Relaxed crystal structures

Hf2Ni (I4/mcm), relaxed in r2SCAN:
{"group": "I4/mcm", "cell": {"a": 6.377, "c": 5.23}, "sites": [["Hf", "8h", 0.165, 0.665, 0], ["Ni", "4a", 0, 0, 0.25]]}

Hf3Ni7 (P-1), relaxed in r2SCAN:
{"group": "P-1", "cell": {"a": 6.454, "b": 6.528, "c": 7.551, "alpha": 102.69, "beta": 104.51, "gamma": 112.6}, "sites": [["Hf", "2i", -0.0002, 0.2273, 0.3693], ["Hf", "2i", 0.3405, 0.4727, 0.1232], ["Hf", "2i", 0.4021, 0.0457, 0.2796], ["Ni", "1a", 0, 0, 0], ["Ni", "1h", 0.5, 0.5, 0.5], ["Ni", "2i", 0.0538, 0.1992, 0.7647], ["Ni", "2i", 0.1188, 0.6777, 0.9577], ["Ni", "2i", 0.2209, 0.6718, 0.3911], ["Ni", "2i", 0.2709, 0.5622, 0.7162], ["Ni", "2i", 0.3208, 0.1451, 0.5964], ["Ni", "2i", 0.3922, 0.1146, 0.9404]]}

HfNi2Al5 (I4/mmm), relaxed in r2SCAN:
{"group": "I4/mmm", "cell": {"a": 3.98, "c": 14.418}, "sites": [["Hf", "2a", 0, 0, 0], ["Ni", "4e", 0, 0, 0.2403], ["Al", "2b", 0, 0, 0.5], ["Al", "8g", 0, 0.5, 0.1474]]}

Hf6NiAl2 (Ama2), relaxed in r2SCAN:
{"group": "Ama2", "cell": {"a": 6.626, "b": 13.551, "c": 7.812}, "sites": [["Hf", "4a", 0, 0, 0], ["Hf", "4b", 0.25, 0.0007, 0.3482], ["Hf", "4b", 0.25, 0.1266, 0.7259], ["Hf", "4b", 0.25, 0.373, 0.2276], ["Hf", "8c", 0.0132, 0.2, 0.4005], ["Ni", "4a", 0, 0, 0.6013], ["Al", "4b", 0.25, 0.1673, 0.0969], ["Al", "4b", 0.25, 0.3343, 0.6038]]}
